Relaxed structures from a DFT study of an O vacancy near the interface of amorphous Al2O3 on amorphous In3GaZn2O8

They can include metastable forms and reference structures, such as a clean host or a free molecule. Learned potentials proposed many of the starting structures, and made any amorphous part.

A periodic cell (Al52Ga10In30O157Zn20, charge +1, net moment 1 μB), relaxed in r2SCAN:
269
Lattice="11 0 0 0 11 0 0 0 26.1985" pbc="T T T"
O 0.364 10.126 0.208
In 8.289 3.514 0.327
O 7.528 9.458 0.264
In 2.531 3.765 0.608
O 5.564 7.121 0.611
Zn 6.897 0.211 0.846
Zn 3.567 0.377 0.781
O 9.241 5.195 0.999
Ga 5.73 5.236 1.056
In 3.491 7.462 1.109
In 9.392 9.152 1.118
O 5.961 3.188 1.165
O 1.344 7.772 1.187
O 3.848 5.217 1.422
In 0.096 6.075 1.431
Zn 0.03 2.501 1.589
O 9.167 2.272 1.721
O 3.276 9.707 1.742
O 3.288 2.076 1.918
Zn 1.338 9.751 1.957
O 1.027 4.03 2.283
O 9.418 7.517 2.44
O 5.831 0.128 2.474
O 0.844 0.851 2.545
O 8.828 10.567 2.585
Zn 8.44 5.744 2.685
In 5.317 2.145 2.818
O 6.51 5.625 2.78
O 3.956 7.286 3.175
Zn 4.105 5.201 3.409
Ga 10.319 0.166 3.479
Ga 2.317 1.584 3.456
Zn 8.845 2.78 3.529
O 0.562 6.565 3.646
O 0.215 9.494 3.624
In 4.29 9.503 3.567
O 7.148 2.003 3.971
O 9.416 4.552 4.027
Ga 10.171 7.773 4.141
O 4.676 3.541 4.248
O 6.146 8.95 4.233
In 7.252 10.727 4.17
O 3.521 0.416 4.282
In 0.622 4.483 4.322
Zn 2.323 7.161 4.29
O 10.028 1.546 4.617
In 6.388 6.911 4.58
O 2.644 5.327 4.826
O 1.751 2.613 4.881
O 8.518 7.168 5.052
O 2.97 8.751 5.228
Zn 1.191 9.52 5.329
O 8.794 10.198 5.615
In 6.311 2.924 5.653
O 6.812 5.035 5.722
O 10.837 8.159 5.92
O 6.292 0.528 5.998
Zn 4.256 0.557 6.057
In 3.159 3.881 6.129
In 8.931 5.06 6.065
O 0.082 4.859 6.332
O 5.198 7.024 6.343
In 9.117 1.096 6.465
Zn 1.148 1.593 6.476
O 4.529 2.409 6.681
O 8.139 3.005 6.778
O 1.305 10.672 6.819
In 8.842 8.447 6.863
Zn 0.383 6.605 7.052
In 3.889 8.336 7.151
Zn 5.842 5.539 7.372
O 10.637 1.798 7.606
O 2.094 2.866 7.694
O 9.369 6.489 7.67
O 4.256 10.403 7.678
O 1.798 7.8 7.872
In 6.384 10.801 7.992
O 4.151 4.783 8.12
O 7.178 8.811 8.09
Ga 0.954 9.513 8.166
O 8.269 0.627 8.367
In 3.932 2.673 8.724
O 10.204 9.239 8.804
In 7.763 2.819 8.887
O 6.859 4.859 8.938
In 0.38 3.049 9.048
O 5.875 1.883 9.097
Zn 8.669 5.639 9.259
O 4.347 8.142 9.307
O 9.478 3.877 9.681
Zn 2.364 7.459 9.768
O 1.821 9.781 9.791
In 3.913 10.198 9.916
In 9.355 0.067 10.042
In 6.575 8.237 10.017
O 3.351 1.291 10.223
In 4.908 5.079 10.168
O 6.035 10.325 10.188
Ga 10.22 8.069 10.337
O 10.845 1.434 10.429
O 1.916 3.673 10.36
O 8.552 7.241 10.42
O 0.6 6.913 10.573
Zn 1.37 0.369 10.741
Zn 6.145 1.242 10.942
O 8.051 1.605 10.861
O 3.25 6.291 11.066
O 6.05 6.507 11.182
O 9.952 9.552 11.5
Ga 2.835 2.543 11.609
In 9.325 2.906 11.815
In 1.518 5.278 11.807
O 3.694 9.579 12.031
Zn 7.928 6.335 12.109
In 4.499 7.509 12.285
O 1.982 1.115 12.41
O 10.945 3.976 12.381
O 7.989 4.47 12.52
O 5.269 1.294 12.65
O 6.243 8.667 12.596
O 3.109 3.966 12.702
Zn 5.395 10.382 12.906
O 9.965 1.405 13.341
Ga 9.923 8.959 13.271
O 8.683 7.573 13.439
Ga 0.749 1.341 13.714
O 0.615 8.313 13.678
In 2.413 9.449 13.665
O 1.047 5.589 14.006
O 3.41 7.532 13.99
Al 0.007 4.191 14.115
Ga 5.872 2.094 14.185
O 5.692 3.934 14.179
Al 7.557 4.208 14.22
Zn 3.83 4.434 14.365
O 7.675 2.415 14.482
In 7.131 8.504 14.538
O 0.967 2.85 14.73
O 6.316 10.445 14.669
O 1.226 10.859 14.656
O 9.397 9.899 14.8
O 9.464 4.516 14.899
Al 0.771 7.038 14.905
In 9.081 1.057 15.238
O 7.29 5.693 15.299
O 3.07 9.376 15.717
O 10.214 7.215 15.796
Al 3.645 7.623 15.844
O 5.212 1.572 15.894
O 4.046 5.751 15.873
Al 8.982 5.928 15.897
O 5.625 7.67 15.908
O 1.918 6.88 16.206
Al 6.101 0.06 16.287
O 3.003 3.517 16.267
Al 5.779 5.833 16.346
Al 9.772 8.917 16.278
Al 1.813 10.478 16.327
Al 1.216 2.626 16.511
O 8.082 8.448 16.594
O 10.372 2.054 16.677
Al 2.366 5.187 16.684
O 7.782 0.382 16.799
O 2.043 1.121 16.889
Al 4.527 2.858 16.954
O 0.634 4.299 17.042
O 0.263 9.674 16.971
O 5.739 4.162 17.187
Al 9.768 3.545 17.442
O 5.478 9.832 17.385
O 8.878 5.115 17.463
Al 6.54 8.264 17.467
O 8.028 2.853 17.857
O 6.622 6.393 17.936
O 3.85 7.736 17.852
Al 7.261 4.44 18.096
O 2.571 10.227 18.216
Al 7.891 1.198 18.366
O 4.191 2.014 18.445
O 2.537 5.295 18.438
Al 4.08 9.386 18.352
Al 2.519 1.115 18.722
Al 0.808 9.596 18.708
O 1.408 2.566 18.81
Al 2.706 6.953 18.946
Al 1.105 4.368 19.096
O 6.446 0.58 19.189
O 10.171 3.481 19.228
O 1.314 7.975 19.177
O 6.816 8.544 19.23
O 10.143 9.081 19.33
O 9.312 0.865 19.379
O 0.018 5.731 19.49
O 0.781 0.203 19.575
Al 10.871 1.84 19.56
Al 7.199 6.811 19.671
O 7.489 4.737 19.857
Al 10.65 7.425 19.941
Al 5.045 1.53 19.96
Al 9.413 5.032 20.024
O 8.904 6.802 20.049
O 4.516 9.358 20.144
Al 6.362 9.979 20.306
Al 9.456 10.346 20.299
O 3.34 0.864 20.399
O 3.429 6.781 20.541
O 5.883 2.837 20.942
O 1.842 4.305 20.889
O 5.918 6.396 20.852
O 7.946 10.207 21.102
O 0.419 1.909 21.294
Al 6.099 4.647 21.299
Al 4.81 7.763 21.297
O 5.538 0.358 21.416
Al 0.927 0.195 21.491
Al 3.766 10.464 21.509
Al 2.938 5.496 21.632
O 2.046 9.826 21.564
O 9.766 4.662 21.728
O 0.136 7.421 21.653
O 10.385 10.415 21.773
O 6.156 8.77 21.965
Al 1.377 3.096 22.09
O 4.353 4.57 22.194
Al 6.426 1.695 22.27
Al 1.686 8.157 22.411
Al 0.136 5.764 22.578
O 3.62 8.297 22.582
O 8.116 2.164 22.689
Al 7.548 9.515 22.675
O 7.149 4.794 22.812
O 1.919 6.321 22.802
Al 8.71 3.893 22.919
O 2.77 2.395 22.978
O 0.685 4.069 23.324
O 3.945 10.898 23.333
O 0.988 0.425 23.46
Al 4.124 3.401 23.512
O 8.979 8.868 23.497
Al 10.446 9.989 23.467
O 7.021 0.002 23.639
O 5.562 2.368 23.687
Al 2.624 0.874 23.9
O 0.737 8.802 23.887
O 10.084 5.948 23.983
O 5.006 6.42 24.051
Al 8.358 1.258 24.246
Al 6.545 5.723 24.228
Al 4.118 7.873 24.21
Al 5.368 10.757 24.388
Al 9.28 7.377 24.49
O 9.789 0.294 24.59
O 9.278 3.47 24.564
O 7.564 7.067 24.844
O 5.365 9.052 24.825
Al 10.975 4.062 24.92
O 3.989 3.396 25.29
Al 0.478 0.7 25.371
O 2.803 8.042 25.358
O 2.304 0.746 25.585
Al 5.658 2.586 25.608
O 6.559 4.563 25.567
O 7.424 1.757 25.668
Al 1.009 8.443 25.655
O 5.154 0.748 25.849
O 0.365 2.447 25.826
Al 6.541 8.169 25.826
O 10.239 7.839 25.887
O 1.026 5.033 25.983

A periodic cell (Al52Ga10In30O157Zn20, charge +2), relaxed in r2SCAN:
269
Lattice="11 0 0 0 11 0 0 0 26.1985" pbc="T T T"
O 0.401 10.139 0.245
In 8.293 3.53 0.312
O 7.58 9.479 0.269
In 2.556 3.794 0.585
O 5.614 7.131 0.615
Zn 6.907 0.235 0.776
Zn 3.603 0.407 0.833
Ga 5.751 5.247 1.032
O 9.366 5.157 0.968
In 9.447 9.189 1.101
O 5.996 3.2 1.163
In 3.606 7.565 1.187
O 1.443 7.817 1.228
O 3.881 5.231 1.439
In 0.173 6.14 1.397
Zn 10.937 2.699 1.565
O 9.08 2.342 1.844
O 3.366 9.761 1.875
O 3.3 2.119 1.994
Zn 1.416 9.772 1.97
O 1.032 4.145 2.29
O 5.905 0.365 2.424
O 0.75 1.04 2.441
O 9.46 7.562 2.435
Zn 8.512 5.779 2.59
O 8.848 10.593 2.619
O 6.605 5.573 2.71
In 5.33 2.263 2.84
O 4.011 7.265 3.273
Ga 10.343 0.296 3.386
Ga 2.19 1.68 3.445
Zn 4.035 5.23 3.414
O 6.256 8.868 3.48
Zn 8.755 2.843 3.624
O 0.243 9.62 3.587
O 0.572 6.664 3.677
In 4.305 9.61 3.803
In 7.185 10.654 3.994
O 9.357 4.61 4.057
Ga 10.219 7.907 4.133
O 4.635 3.56 4.268
In 0.579 4.592 4.312
Zn 2.322 7.196 4.301
O 2.893 0.266 4.402
In 6.457 7.074 4.357
O 7.222 1.958 4.494
O 10.082 1.488 4.756
O 1.625 2.718 4.887
O 2.645 5.36 4.866
O 8.568 7.342 5.067
Zn 1.345 9.784 5.234
O 2.985 8.698 5.316
O 5.438 10.796 5.332
O 6.624 5.37 5.602
In 6.113 3.311 5.748
O 10.865 8.421 5.896
O 8.184 10.315 5.92
In 8.874 5.316 6.039
Zn 3.764 0.568 6.184
In 2.975 3.901 6.213
In 8.641 1.438 6.285
O 0.039 5.019 6.297
Zn 0.711 1.606 6.353
O 5.724 7.862 6.509
O 4.434 2.392 6.802
O 7.995 3.447 6.798
O 1.477 10.841 6.841
Zn 0.417 6.756 6.996
In 8.983 8.592 6.96
In 3.813 8.336 7.234
In 6.309 10.306 7.216
Zn 5.851 6.066 7.256
O 1.793 2.81 7.65
O 10.189 1.47 7.7
O 9.422 6.661 7.665
O 4.256 10.401 7.787
O 7.304 1.112 7.939
O 4.114 5.024 7.862
O 1.776 7.879 7.874
Ga 1.039 9.652 8.159
O 7.673 9.394 8.595
O 6.92 5.338 8.716
In 3.619 2.81 8.818
O 10.3 9.334 8.775
In 7.432 3.188 8.901
In 0.19 2.863 9.105
In 8.894 0.29 9.243
Zn 8.8 5.786 9.266
O 4.271 8.067 9.327
O 9.397 3.933 9.569
O 5.461 3.282 9.827
Zn 2.404 7.429 9.803
O 1.812 9.897 9.813
In 5.043 5.376 9.869
In 3.905 10.181 9.986
O 3.776 1.307 10.287
O 1.981 3.395 10.266
Ga 10.382 8.143 10.344
O 10.436 1.275 10.358
In 6.85 8.527 10.445
O 7.769 1.746 10.537
O 0.684 6.854 10.522
O 8.707 7.324 10.505
O 5.934 10.432 10.58
Zn 5.84 1.503 10.915
O 3.349 6.098 11.02
Zn 0.637 10.903 11.019
O 6.159 6.567 11.158
O 10.303 9.517 11.604
Ga 2.887 2.257 11.664
In 9.225 2.7 11.748
In 1.588 5.083 11.731
O 3.709 9.422 12.046
Zn 8.043 6.243 12.118
O 1.776 0.916 12.223
O 10.919 3.818 12.22
In 4.557 7.403 12.296
O 7.984 4.37 12.451
O 6.322 8.622 12.619
O 5.075 1.304 12.73
O 3.032 3.741 12.707
Zn 5.47 10.385 12.766
O 9.937 1.313 13.317
Ga 10.032 8.861 13.313
O 8.731 7.531 13.425
Ga 0.735 1.235 13.689
In 2.481 9.344 13.696
O 0.701 8.224 13.756
O 1.014 5.489 13.877
Al 10.981 4.08 13.963
O 3.481 7.405 13.995
Ga 5.824 2.045 14.214
O 5.687 3.893 14.167
Al 7.555 4.132 14.167
Zn 3.815 4.342 14.334
O 7.652 2.332 14.413
O 0.962 2.775 14.65
In 7.197 8.487 14.56
O 6.35 10.419 14.629
O 1.315 10.812 14.65
O 9.47 4.438 14.786
O 9.451 9.821 14.812
Al 0.796 6.886 14.888
In 9.051 0.983 15.226
O 7.321 5.611 15.263
O 3.091 9.272 15.739
Al 9.018 5.81 15.847
O 10.238 7.108 15.78
O 5.22 1.504 15.923
O 4.087 5.657 15.889
Al 3.684 7.521 15.854
O 5.67 7.597 15.902
O 3.023 3.426 16.233
O 1.946 6.741 16.175
Al 5.825 5.753 16.327
Al 9.825 8.822 16.284
Al 1.849 10.409 16.34
Al 6.113 10.988 16.268
Al 1.215 2.553 16.428
O 10.375 1.995 16.62
O 8.121 8.403 16.6
Al 2.414 5.085 16.706
O 7.786 0.319 16.801
O 2.02 1.067 16.913
Al 4.547 2.795 16.971
O 0.304 9.592 16.979
O 0.675 4.192 17.059
O 5.776 4.085 17.187
O 8.909 5.009 17.413
O 5.505 9.759 17.374
Al 9.796 3.447 17.467
Al 6.577 8.195 17.463
O 8.055 2.77 17.88
O 6.671 6.322 17.925
O 3.872 7.664 17.854
Al 7.297 4.365 18.093
O 2.604 10.174 18.224
Al 7.909 1.116 18.38
Al 4.112 9.319 18.355
O 4.202 1.959 18.464
O 2.578 5.218 18.457
Al 2.533 1.063 18.743
Al 0.842 9.533 18.721
O 1.437 2.501 18.902
Al 2.741 6.882 18.96
Al 1.14 4.295 19.113
O 6.463 0.508 19.21
O 1.35 7.909 19.183
O 6.846 8.481 19.229
O 10.186 3.413 19.252
O 9.342 0.799 19.388
O 10.184 9.021 19.354
O 0.05 5.663 19.494
O 0.806 0.138 19.603
Al 10.896 1.782 19.604
Al 7.234 6.748 19.663
O 7.525 4.676 19.857
Al 10.687 7.361 19.947
Al 5.06 1.463 19.974
Al 9.445 4.974 20.038
O 8.94 6.742 20.045
O 4.551 9.299 20.154
Al 6.397 9.914 20.317
Al 9.498 10.288 20.321
O 3.363 0.795 20.424
O 3.46 6.736 20.56
O 5.949 6.342 20.843
O 5.901 2.783 20.948
O 1.859 4.275 20.925
O 7.983 10.152 21.115
O 0.435 1.854 21.342
Al 6.123 4.598 21.293
Al 4.852 7.713 21.306
O 5.563 0.297 21.445
Al 0.962 0.145 21.497
Al 3.794 10.396 21.536
O 2.067 9.777 21.595
Al 2.97 5.458 21.654
O 0.171 7.366 21.665
O 9.791 4.639 21.755
O 10.417 10.379 21.807
O 6.208 8.708 21.982
Al 1.399 3.055 22.114
O 4.386 4.532 22.208
Al 6.449 1.649 22.27
Al 1.719 8.116 22.428
Al 0.19 5.723 22.58
O 3.667 8.283 22.591
O 8.142 2.122 22.692
Al 7.594 9.469 22.692
O 7.172 4.761 22.808
O 1.969 6.296 22.831
Al 8.719 3.845 22.909
O 2.789 2.353 23.005
O 0.717 4.043 23.34
O 3.952 10.862 23.368
O 1.004 0.38 23.529
Al 4.149 3.361 23.512
O 9.034 8.853 23.543
Al 10.507 9.992 23.51
O 5.588 2.325 23.694
O 7.058 10.97 23.653
Al 2.642 0.845 23.944
O 0.778 8.765 23.914
O 10.193 5.924 24.042
O 5.061 6.424 24.053
Al 8.375 1.219 24.246
Al 6.594 5.718 24.214
Al 4.173 7.875 24.223
Al 5.396 10.745 24.385
Al 9.363 7.358 24.517
O 9.81 0.288 24.643
O 9.276 3.502 24.567
O 5.433 9.045 24.832
Al 10.958 4.167 24.91
O 7.638 7.041 24.869
O 4.027 3.392 25.296
Al 0.49 0.747 25.42
O 2.888 8.091 25.406
O 2.323 0.806 25.644
Al 5.682 2.576 25.6
O 6.583 4.56 25.561
O 7.454 1.759 25.666
Al 1.091 8.452 25.674
O 5.17 0.74 25.85
Al 6.609 8.168 25.831
O 0.333 2.506 25.852
O 10.322 7.816 25.93
O 1.091 5.072 25.968

A periodic cell (Al52Ga10In30O157Zn20, charge +2), relaxed in r2SCAN:
269
Lattice="11 0 0 0 11 0 0 0 26.1985" pbc="T T T"
O 0.358 10.117 0.217
In 8.301 3.477 0.325
O 7.517 9.434 0.28
In 2.522 3.746 0.594
O 5.566 7.092 0.625
Zn 6.857 0.183 0.831
Zn 3.561 0.359 0.779
O 9.249 5.154 1.016
Ga 5.72 5.203 1.055
In 3.499 7.444 1.127
In 9.38 9.142 1.131
O 5.952 3.161 1.175
O 1.349 7.757 1.206
O 3.842 5.18 1.444
In 0.098 6.057 1.431
Zn 0.018 2.532 1.576
O 9.163 2.25 1.765
O 3.262 9.703 1.774
O 3.278 2.063 1.925
Zn 1.32 9.728 1.957
O 1.015 4.045 2.297
O 9.391 7.493 2.442
O 5.814 0.142 2.475
O 0.808 0.86 2.536
O 8.797 10.547 2.632
Zn 8.42 5.715 2.675
In 5.306 2.137 2.83
O 6.491 5.572 2.786
O 3.97 7.243 3.2
Ga 2.292 1.557 3.44
Zn 4.067 5.159 3.423
Ga 10.3 0.193 3.459
Zn 8.826 2.774 3.56
O 0.169 9.498 3.606
In 4.252 9.514 3.609
O 0.541 6.547 3.663
O 7.127 2.026 4.027
O 9.382 4.545 4.06
Ga 10.14 7.754 4.133
O 6.133 8.955 4.173
In 7.21 10.735 4.162
O 3.491 0.437 4.333
O 4.597 3.462 4.317
In 0.579 4.478 4.344
Zn 2.312 7.119 4.274
In 6.348 6.924 4.528
O 9.992 1.488 4.71
O 1.658 2.57 4.849
O 2.626 5.289 4.876
O 8.479 7.167 5.064
O 2.933 8.715 5.204
Zn 1.165 9.499 5.289
In 6.251 2.933 5.709
O 6.719 5.046 5.692
O 8.573 10.208 5.808
O 10.812 8.158 5.891
O 6.168 0.545 5.958
In 3.127 3.71 6.039
Zn 4.146 0.63 6.15
In 8.851 5.103 6.076
O 5.266 7.19 6.345
Zn 0.945 1.517 6.421
O 0.017 4.806 6.378
In 8.944 1.151 6.514
O 8.078 3.086 6.85
O 1.371 10.661 6.752
In 8.867 8.423 6.897
O 4.552 2.451 6.96
Zn 0.386 6.591 7.032
In 3.787 8.296 7.153
Zn 5.753 5.636 7.322
O 1.949 2.8 7.559
O 9.42 6.518 7.654
O 4.24 10.35 7.651
O 10.521 1.502 7.792
In 6.373 10.53 7.799
O 1.748 7.823 7.867
Ga 0.977 9.579 8.157
O 4.133 4.959 8.266
O 7.29 8.751 8.297
O 7.917 0.816 8.38
O 6.95 5.104 8.812
O 10.21 9.335 8.783
In 3.563 2.968 8.925
In 0.248 3.164 8.896
In 7.585 3.001 8.974
Zn 8.749 5.767 9.279
O 4.221 8.136 9.338
O 9.412 3.943 9.634
Zn 2.473 7.246 9.72
O 1.764 10.04 9.747
In 9.431 0.237 9.786
In 3.856 10.18 9.875
O 5.585 2.997 9.967
O 1.869 3.849 10.012
In 5.208 5.155 10.117
O 5.948 10.524 10.077
O 3.409 1.339 10.31
In 6.829 8.447 10.322
Ga 10.384 8.182 10.372
O 10.811 1.62 10.475
O 8.729 7.301 10.496
O 0.74 6.975 10.569
Zn 1.416 0.676 10.681
O 8.036 1.644 10.816
Zn 6.142 1.322 10.912
O 3.441 6.102 11.095
O 6.195 6.57 11.252
O 9.988 9.662 11.47
In 1.664 5.074 11.705
In 9.389 2.881 11.78
O 3.729 9.591 12.016
Ga 3.446 2.066 12.074
Zn 8.099 6.303 12.13
In 4.538 7.528 12.223
O 10.985 4.007 12.339
O 6.334 8.82 12.448
O 2.073 0.905 12.512
O 8.024 4.441 12.463
O 5.128 1.367 12.703
O 3.174 3.742 12.667
Zn 5.324 10.397 12.933
Ga 9.954 9.025 13.221
O 9.991 1.425 13.339
O 8.699 7.635 13.41
O 0.623 8.296 13.619
In 2.388 9.476 13.626
Ga 0.766 1.302 13.729
O 3.476 7.58 13.937
O 1.187 5.535 13.999
O 5.706 3.965 14.124
Al 0.072 4.186 14.075
Al 7.597 4.215 14.168
Ga 5.881 2.146 14.261
Zn 3.821 4.469 14.316
O 7.684 2.414 14.451
In 7.183 8.563 14.513
O 6.273 10.473 14.635
O 1.003 2.828 14.706
O 1.143 10.81 14.691
O 9.505 4.53 14.816
Al 0.803 7.013 14.837
O 9.383 9.903 14.777
In 9.104 1.062 15.235
O 7.325 5.687 15.252
O 10.241 7.2 15.737
O 3.089 9.398 15.672
O 4.068 5.766 15.819
Al 3.669 7.644 15.8
O 5.197 1.582 15.908
Al 9.019 5.908 15.854
O 5.666 7.685 15.853
O 3.01 3.534 16.247
O 1.94 6.904 16.156
Al 9.803 8.899 16.244
Al 6.088 0.062 16.282
Al 5.807 5.839 16.295
Al 1.819 10.462 16.33
Al 1.233 2.625 16.5
Al 2.362 5.205 16.647
O 8.108 8.461 16.573
O 10.384 2.055 16.658
O 7.769 0.393 16.768
O 2.062 1.117 16.869
Al 4.517 2.885 16.966
O 0.636 4.299 17.017
O 0.269 9.652 16.973
O 5.756 4.168 17.144
Al 9.783 3.535 17.445
O 8.89 5.097 17.414
Al 6.566 8.261 17.445
O 5.486 9.821 17.365
O 8.036 2.844 17.845
O 3.866 7.732 17.819
O 6.64 6.396 17.898
Al 7.275 4.439 18.066
O 2.58 10.215 18.197
Al 4.094 9.376 18.344
Al 7.894 1.188 18.354
O 4.194 2.029 18.447
O 2.54 5.299 18.404
Al 2.523 1.107 18.711
Al 0.814 9.582 18.708
O 1.408 2.559 18.784
Al 2.725 6.95 18.925
Al 1.121 4.364 19.085
O 6.448 0.568 19.176
O 10.173 3.471 19.226
O 1.328 7.962 19.171
O 6.825 8.537 19.212
O 10.157 9.07 19.338
O 9.319 0.849 19.363
O 0.025 5.716 19.492
O 0.796 0.195 19.566
Al 10.877 1.829 19.553
Al 7.207 6.8 19.652
O 7.495 4.735 19.83
Al 10.66 7.413 19.94
Al 5.052 1.524 19.951
Al 9.418 5.021 20.03
O 8.912 6.792 20.037
O 4.522 9.348 20.136
Al 6.369 9.966 20.301
Al 9.459 10.334 20.297
O 3.35 0.852 20.383
O 3.442 6.767 20.522
O 5.928 6.387 20.838
O 5.893 2.831 20.933
O 1.859 4.287 20.871
O 7.951 10.194 21.1
O 0.429 1.899 21.284
Al 6.102 4.641 21.29
Al 4.815 7.751 21.289
O 5.543 0.351 21.411
Al 0.931 0.183 21.488
Al 3.772 10.46 21.5
Al 2.947 5.486 21.616
O 2.054 9.816 21.564
O 9.757 4.658 21.738
O 0.139 7.41 21.654
O 10.389 10.406 21.773
O 6.159 8.756 21.957
Al 1.388 3.086 22.081
O 4.36 4.561 22.187
Al 6.421 1.692 22.263
Al 1.693 8.143 22.41
Al 0.147 5.754 22.573
O 3.626 8.268 22.584
O 8.114 2.133 22.699
Al 7.556 9.487 22.669
O 7.148 4.773 22.807
O 1.929 6.306 22.788
Al 8.703 3.862 22.916
O 2.776 2.38 22.973
O 0.694 4.059 23.312
O 3.943 10.881 23.329
O 0.986 0.413 23.463
Al 4.126 3.393 23.508
O 8.988 8.844 23.498
Al 10.455 9.973 23.466
O 7.02 10.961 23.649
O 5.564 2.355 23.686
Al 2.625 0.862 23.899
O 0.745 8.786 23.893
O 10.137 5.941 24.013
O 5.011 6.39 24.075
Al 8.336 1.202 24.243
Al 6.552 5.692 24.233
Al 4.114 7.84 24.215
Al 5.363 10.723 24.382
Al 9.294 7.358 24.5
O 9.787 0.273 24.594
O 9.272 3.493 24.567
O 5.362 9.022 24.832
Al 10.963 4.101 24.901
O 7.576 7.036 24.852
O 3.99 3.382 25.289
Al 0.471 0.7 25.371
O 2.807 8.02 25.376
O 2.299 0.746 25.588
Al 5.658 2.57 25.604
O 6.559 4.528 25.574
O 7.425 1.732 25.671
Al 1.011 8.426 25.662
O 5.149 0.724 25.843
O 0.352 2.454 25.824
Al 6.54 8.137 25.828
O 10.24 7.825 25.907
O 1.036 5.031 25.984
